Ta3Cr5 (Cmmm)

Ta3Cr5 was built from V3Cr5 (Cmmm; itself a constructed crystal) by replacing V by Ta.

We optimised the atoms and lattice with plane-wave PBEsol in VASP, keeping the symmetry. For comparison we relaxed it with the machine-learned potential PET-OMat-S.

Computing times, on virtual CPUs of a shared AMD EPYC server
Method | k-points | One run
PBEsol (VASP) | 8×8×9 | not given
MGGAC (VASP) | 8×8×9 | not given
r2SCAN (Quantum ESPRESSO) | 8×8×9 | 11 min on 16 CPUs
PET-OMat-S | n/a | under 1 s on 1 CPU
One run is the wall time to compute the 8-atom cell from scratch, at fixed geometry with those k-points, plus any analysis of its bands, orbitals and charges, which differs between methods.

The properties listed below are for a state with no moment on Cr. The density of states is a broadened average over interpolated bands, and can be 20% or more from the value at the Fermi level itself.

data_Ta3Cr5
_symmetry_space_group_name_H-M 'Cmmm'
_symmetry_Int_Tables_number 65
_cell_length_a 6.026
_cell_length_b 8.528
_cell_length_c 4.233
_cell_angle_alpha 90
_cell_angle_beta 90
_cell_angle_gamma 90
loop_
_atom_site_label
_atom_site_fract_x
_atom_site_fract_y
_atom_site_fract_z
Ta1 0 0 0
Ta2 0 0.2525 0.5
Cr1 0 0.5 0
Cr2 0.25 0.25 0
Cr3 0.257 0 0.5

Property | Method and value
Formation energy (eV/atom) | PBEsol gives 0.039, PET-OMat-S gives 0.035
Volume per atom (Å³) | PBEsol gives 13.60, PET-OMat-S gives 14.10
Bulk modulus (GPa) | PET-OMat-S gives 210
Density of states at E_F (states/eV per atom) | PBEsol gives 0.65

It has no band gap in PBEsol, and the states at the Fermi level are mainly Cr d.

At 0 K, PET-OMat-S finds no imaginary vibration in a supercell of 64 atoms. In PBEsol it is unstable against its elements.